Relaxed structures from a DFT study of atomic I adsorbed on Ni-terminated δ-Ni2Si(100) (axes b < a < c) precovered with 6.7 I per nm²

They can include metastable forms and reference structures, such as a clean host or a free molecule. Learned potentials proposed many of the starting structures, and made any amorphous part.

A slab (I7Ni48Si24), relaxed in rev-vdW-DF2 with the first 32 atoms held:
79
Lattice="10.2355 0 0 -0.551 10.2207 0 0 0 22.5" pbc="T T F"
Ni 0.311 1.679 6
Ni 7.85 4.234 6
Ni 5.154 6.789 6
Ni 2.457 9.344 6
Ni 4.737 0.949 6.646
Ni 2.041 3.504 6.646
Ni 9.58 6.059 6.646
Ni 6.883 8.614 6.646
Si 9.008 0.055 6.872
Si 6.311 2.61 6.872
Si 3.615 5.165 6.872
Si 0.918 7.72 6.872
Si 2.542 1.332 7.232
Si -0.155 3.887 7.232
Si 7.384 6.443 7.232
Si 4.687 8.998 7.232
Ni 8.507 2.226 7.459
Ni 5.81 4.782 7.459
Ni 3.114 7.337 7.459
Ni 0.417 9.892 7.459
Ni 6.777 0.401 8.104
Ni 4.081 2.956 8.104
Ni 1.384 5.511 8.104
Ni 8.923 8.067 8.104
Ni 0.762 2.154 8.508
Ni 8.3 4.709 8.508
Ni 5.604 7.264 8.508
Ni 2.907 9.819 8.508
Ni 9.268 0.329 9.154
Ni 6.571 2.884 9.154
Ni 3.874 5.439 9.154
Ni 1.178 7.994 9.154
Si 4.991 1.214 9.344
Si 2.301 3.769 9.323
Si 9.83 6.333 9.323
Si 7.134 8.881 9.344
Si 8.743 2.476 9.763
Si 6.044 5.032 9.771
Si 3.344 7.58 9.774
Si 0.654 10.139 9.771
Ni 2.787 1.588 9.922
Ni 0.094 4.15 9.897
Ni 7.627 6.701 9.923
Ni 4.922 9.245 9.928
Ni 7.18 0.826 10.568
Ni 4.524 3.397 10.596
Ni 1.806 5.957 10.603
Ni 9.339 8.533 10.596
Ni 0.39 1.735 11.01
Ni 7.902 4.316 11.01
Ni 5.21 6.85 11.002
Ni 2.515 9.404 11.002
Ni 4.725 0.929 11.608
Ni 2.047 3.496 11.574
Ni 9.572 6.065 11.574
Ni 6.864 8.601 11.608
Si 8.976 0.036 11.996
Si 6.294 2.577 11.996
Si 3.594 5.136 11.981
Si 0.89 7.698 11.98
Ni 8.503 2.222 12.172
Si -0.179 3.862 12.182
Si 2.531 1.309 12.257
Ni 5.786 4.75 12.286
Si 7.362 6.431 12.257
Ni 3.08 7.302 12.286
Si 4.676 8.986 12.269
Ni 0.387 9.866 12.285
Ni 6.784 0.408 13.029
Ni 4.04 2.921 13.047
Ni 1.304 5.425 13.048
Ni 8.89 8.024 13.047
I 1.438 0.415 14.648
I 6.531 5.289 14.649
I 3.718 7.97 14.635
I 5.356 1.584 14.819
I 2.571 4.077 14.816
I -0.11 6.618 14.815
I 7.486 9.266 14.818

A slab (I7Ni48Si24), relaxed in rev-vdW-DF2 with the first 32 atoms held:
79
Lattice="10.2355 0 0 -0.551 10.2207 0 0 0 22.5" pbc="T T F"
Ni 0.311 1.679 6
Ni 7.85 4.234 6
Ni 5.154 6.789 6
Ni 2.457 9.344 6
Ni 4.737 0.949 6.646
Ni 2.041 3.504 6.646
Ni 9.58 6.059 6.646
Ni 6.883 8.614 6.646
Si 9.008 0.055 6.872
Si 6.311 2.61 6.872
Si 3.615 5.165 6.872
Si 0.918 7.72 6.872
Si 2.542 1.332 7.232
Si -0.155 3.887 7.232
Si 7.384 6.443 7.232
Si 4.687 8.998 7.232
Ni 8.507 2.226 7.459
Ni 5.81 4.782 7.459
Ni 3.114 7.337 7.459
Ni 0.417 9.892 7.459
Ni 6.777 0.401 8.104
Ni 4.081 2.956 8.104
Ni 1.384 5.511 8.104
Ni 8.923 8.067 8.104
Ni 0.762 2.154 8.508
Ni 8.3 4.709 8.508
Ni 5.604 7.264 8.508
Ni 2.907 9.819 8.508
Ni 9.268 0.329 9.154
Ni 6.571 2.884 9.154
Ni 3.874 5.439 9.154
Ni 1.178 7.994 9.154
Si 4.989 1.219 9.33
Si 9.836 6.325 9.33
Si 2.294 3.771 9.357
Si 7.139 8.885 9.361
Si 8.739 2.473 9.774
Si 6.041 5.032 9.784
Si 3.351 7.58 9.784
Si 0.651 10.137 9.774
Ni 2.784 1.584 9.932
Ni 0.084 4.143 9.932
Ni 7.625 6.704 9.915
Ni 4.935 9.253 9.915
Ni 7.211 0.841 10.605
Ni 4.486 3.43 10.572
Ni 1.835 5.942 10.572
Ni 9.339 8.524 10.605
Ni 0.352 1.721 10.989
Ni 7.89 4.282 11.002
Ni 5.216 6.855 11.003
Ni 2.503 9.386 11.002
Ni 4.714 0.898 11.565
Ni 2.004 3.465 11.623
Ni 9.53 6.034 11.565
Ni 6.872 8.603 11.637
Si 8.984 0.029 12.004
Si 6.267 2.575 11.974
Si 0.885 7.674 11.974
Si 3.52 5.065 12.154
Si 2.513 1.337 12.285
Ni 8.473 2.197 12.287
Si -0.148 3.859 12.285
Ni 5.753 4.753 12.287
Si 7.355 6.412 12.25
Ni 3.088 7.278 12.287
Si 4.659 8.967 12.25
Ni 0.389 9.857 12.287
Ni 4.088 2.884 12.967
Ni 1.312 5.515 12.966
Ni 6.681 0.4 13.073
Ni 8.927 7.971 13.073
I 1.544 0.3 14.64
I 9.105 2.834 14.64
I 6.371 5.375 14.649
I 3.677 7.928 14.649
I 7.429 9.191 14.795
I 5.181 1.63 14.865
I 0.001 6.539 14.865

A slab (I7Ni48Si24), relaxed in rev-vdW-DF2 with the first 32 atoms held:
79
Lattice="10.2355 0 0 -0.551 10.2207 0 0 0 22.5" pbc="T T F"
Ni 0.311 1.679 6
Ni 7.85 4.234 6
Ni 5.154 6.789 6
Ni 2.457 9.344 6
Ni 4.737 0.949 6.646
Ni 2.041 3.504 6.646
Ni 9.58 6.059 6.646
Ni 6.883 8.614 6.646
Si 9.008 0.055 6.872
Si 6.311 2.61 6.872
Si 3.615 5.165 6.872
Si 0.918 7.72 6.872
Si 2.542 1.332 7.232
Si -0.155 3.887 7.232
Si 7.384 6.443 7.232
Si 4.687 8.998 7.232
Ni 8.507 2.226 7.459
Ni 5.81 4.782 7.459
Ni 3.114 7.337 7.459
Ni 0.417 9.892 7.459
Ni 6.777 0.401 8.104
Ni 4.081 2.956 8.104
Ni 1.384 5.511 8.104
Ni 8.923 8.067 8.104
Ni 0.762 2.154 8.508
Ni 8.3 4.709 8.508
Ni 5.604 7.264 8.508
Ni 2.907 9.819 8.508
Ni 9.268 0.329 9.154
Ni 6.571 2.884 9.154
Ni 3.874 5.439 9.154
Ni 1.178 7.994 9.154
Si 4.998 1.224 9.346
Si 2.299 3.772 9.272
Si 7.137 8.887 9.272
Si 9.842 6.336 9.367
Si 3.355 7.599 9.75
Si 0.666 10.147 9.75
Si 8.752 2.485 9.766
Si 6.055 5.04 9.766
Ni 2.795 1.596 9.892
Ni 0.098 4.16 9.88
Ni 7.643 6.71 9.879
Ni 4.937 9.265 9.892
Ni 7.199 0.886 10.597
Ni 4.542 3.403 10.597
Ni 1.816 5.985 10.62
Ni 9.373 8.523 10.62
Ni 0.343 1.677 11.036
Ni 7.867 4.251 11.042
Ni 5.15 6.821 11.036
Ni 2.484 9.373 11.03
Ni 2.044 3.496 11.492
Ni 6.875 8.617 11.491
Ni 4.731 0.943 11.626
Ni 9.589 6.069 11.661
Si 8.994 0.029 11.939
Si 3.59 5.149 11.939
Si 0.928 7.73 11.909
Si 6.256 2.551 12.062
Si -0.176 3.813 12.128
Si 7.311 6.417 12.128
Si 2.541 1.305 12.184
Si 4.661 8.995 12.184
Ni 8.485 2.202 12.385
Ni 5.787 4.758 12.383
Ni 3.09 7.322 12.418
Ni 0.404 9.867 12.418
Ni 6.825 0.286 13.092
Ni 3.965 2.998 13.092
Ni 1.378 5.278 13.159
Ni 8.689 8.049 13.16
I 9.456 5.928 14.569
I 1.972 3.212 14.71
I 6.594 8.53 14.711
I 8.133 1.914 14.834
I 5.517 4.398 14.833
I 2.904 7.081 14.873
I 0.168 9.673 14.873

A slab (I7Ni48Si24), relaxed in rev-vdW-DF2 with the first 32 atoms held:
79
Lattice="10.2355 0 0 -0.551 10.2207 0 0 0 22.5" pbc="T T F"
Ni 0.311 1.679 6
Ni 7.85 4.234 6
Ni 5.154 6.789 6
Ni 2.457 9.344 6
Ni 4.737 0.949 6.646
Ni 2.041 3.504 6.646
Ni 9.58 6.059 6.646
Ni 6.883 8.614 6.646
Si 9.008 0.055 6.872
Si 6.311 2.61 6.872
Si 3.615 5.165 6.872
Si 0.918 7.72 6.872
Si 2.542 1.332 7.232
Si -0.155 3.887 7.232
Si 7.384 6.443 7.232
Si 4.687 8.998 7.232
Ni 8.507 2.226 7.459
Ni 5.81 4.782 7.459
Ni 3.114 7.337 7.459
Ni 0.417 9.892 7.459
Ni 6.777 0.401 8.104
Ni 4.081 2.956 8.104
Ni 1.384 5.511 8.104
Ni 8.923 8.067 8.104
Ni 0.762 2.154 8.508
Ni 8.3 4.709 8.508
Ni 5.604 7.264 8.508
Ni 2.907 9.819 8.508
Ni 9.268 0.329 9.154
Ni 6.571 2.884 9.154
Ni 3.874 5.439 9.154
Ni 1.178 7.994 9.154
Si 2.295 3.776 9.269
Si 9.841 6.335 9.347
Si 7.141 8.882 9.269
Si 5 1.226 9.37
Si 8.748 2.489 9.749
Si 6.059 5.037 9.75
Si 3.358 7.595 9.766
Si 0.662 10.15 9.766
Ni 2.801 1.599 9.879
Ni 0.095 4.154 9.891
Ni 7.637 6.706 9.891
Ni 4.94 9.271 9.879
Ni 7.208 0.875 10.62
Ni 4.53 3.412 10.619
Ni 1.805 5.996 10.597
Ni 9.384 8.513 10.597
Ni 0.309 1.711 11.035
Ni 7.879 4.265 11.029
Ni 5.186 6.789 11.035
Ni 2.477 9.365 11.041
Ni 2.035 3.508 11.487
Ni 6.887 8.608 11.487
Ni 9.575 6.054 11.628
Ni 4.749 0.961 11.667
Si 8.983 0.04 11.938
Si 6.324 2.624 11.902
Si 3.602 5.14 11.937
Si 2.469 1.309 12.129
Si 0.864 7.664 12.057
Si 4.669 8.924 12.129
Si -0.178 3.885 12.183
Si 7.383 6.42 12.184
Ni 8.485 2.214 12.414
Ni 5.799 4.76 12.413
Ni 3.092 7.313 12.38
Ni 0.394 9.87 12.38
Ni 1.437 5.391 13.092
Ni 8.8 8.113 13.092
Ni 6.779 0.161 13.164
Ni 3.842 2.944 13.162
I 4.614 0.818 14.567
I 1.749 3.419 14.718
I 6.814 8.319 14.719
I 2.742 7.025 14.83
I 0.125 9.506 14.83
I 8.296 1.966 14.868
I 5.56 4.56 14.868

A slab (I8Ni48Si24), relaxed in rev-vdW-DF2 with the first 32 atoms held:
80
Lattice="10.2355 0 0 -0.551 10.2207 0 0 0 22.5" pbc="T T F"
Ni 0.311 1.679 6
Ni 7.85 4.234 6
Ni 5.154 6.789 6
Ni 2.457 9.344 6
Ni 4.737 0.949 6.646
Ni 2.041 3.504 6.646
Ni 9.58 6.059 6.646
Ni 6.883 8.614 6.646
Si 9.008 0.055 6.872
Si 6.311 2.61 6.872
Si 3.615 5.165 6.872
Si 0.918 7.72 6.872
Si 2.542 1.332 7.232
Si -0.155 3.887 7.232
Si 7.384 6.443 7.232
Si 4.687 8.998 7.232
Ni 8.507 2.226 7.459
Ni 5.81 4.782 7.459
Ni 3.114 7.337 7.459
Ni 0.417 9.892 7.459
Ni 6.777 0.401 8.104
Ni 4.081 2.956 8.104
Ni 1.384 5.511 8.104
Ni 8.923 8.067 8.104
Ni 0.762 2.154 8.508
Ni 8.3 4.709 8.508
Ni 5.604 7.264 8.508
Ni 2.907 9.819 8.508
Ni 9.268 0.329 9.154
Ni 6.571 2.884 9.154
Ni 3.874 5.439 9.154
Ni 1.178 7.994 9.154
Si 4.992 1.217 9.339
Si 2.295 3.772 9.34
Si 9.834 6.327 9.339
Si 7.137 8.883 9.339
Si 8.742 2.474 9.773
Si 6.045 5.03 9.773
Si 3.348 7.585 9.773
Si 0.652 10.14 9.773
Ni 2.786 1.59 9.918
Ni 0.09 4.145 9.918
Ni 7.629 6.7 9.918
Ni 4.932 9.256 9.918
Ni 7.202 0.85 10.596
Ni 4.505 3.405 10.596
Ni 1.809 5.96 10.595
Ni 9.347 8.515 10.596
Ni 0.371 1.742 10.996
Ni 7.909 4.297 10.996
Ni 5.213 6.851 10.996
Ni 2.516 9.407 10.996
Ni 4.723 0.935 11.601
Ni 2.027 3.491 11.601
Ni 9.565 6.046 11.601
Ni 6.869 8.601 11.601
Si 8.982 0.028 11.98
Si 6.285 2.583 11.981
Si 3.589 5.139 11.98
Si 0.892 7.694 11.98
Si 2.523 1.315 12.246
Si -0.173 3.87 12.246
Si 7.366 6.425 12.246
Si 4.669 8.98 12.246
Ni 8.479 2.198 12.279
Ni 5.782 4.753 12.279
Ni 3.086 7.308 12.279
Ni 0.389 9.863 12.278
Ni 6.739 0.363 13.046
Ni 4.043 2.917 13.046
Ni 1.346 5.473 13.046
Ni 8.885 8.028 13.046
I 1.554 0.286 14.635
I 9.093 2.841 14.635
I 6.396 5.397 14.635
I 3.699 7.952 14.635
I 5.302 1.546 14.826
I 2.605 4.101 14.825
I -0.092 6.656 14.826
I 7.448 9.212 14.826
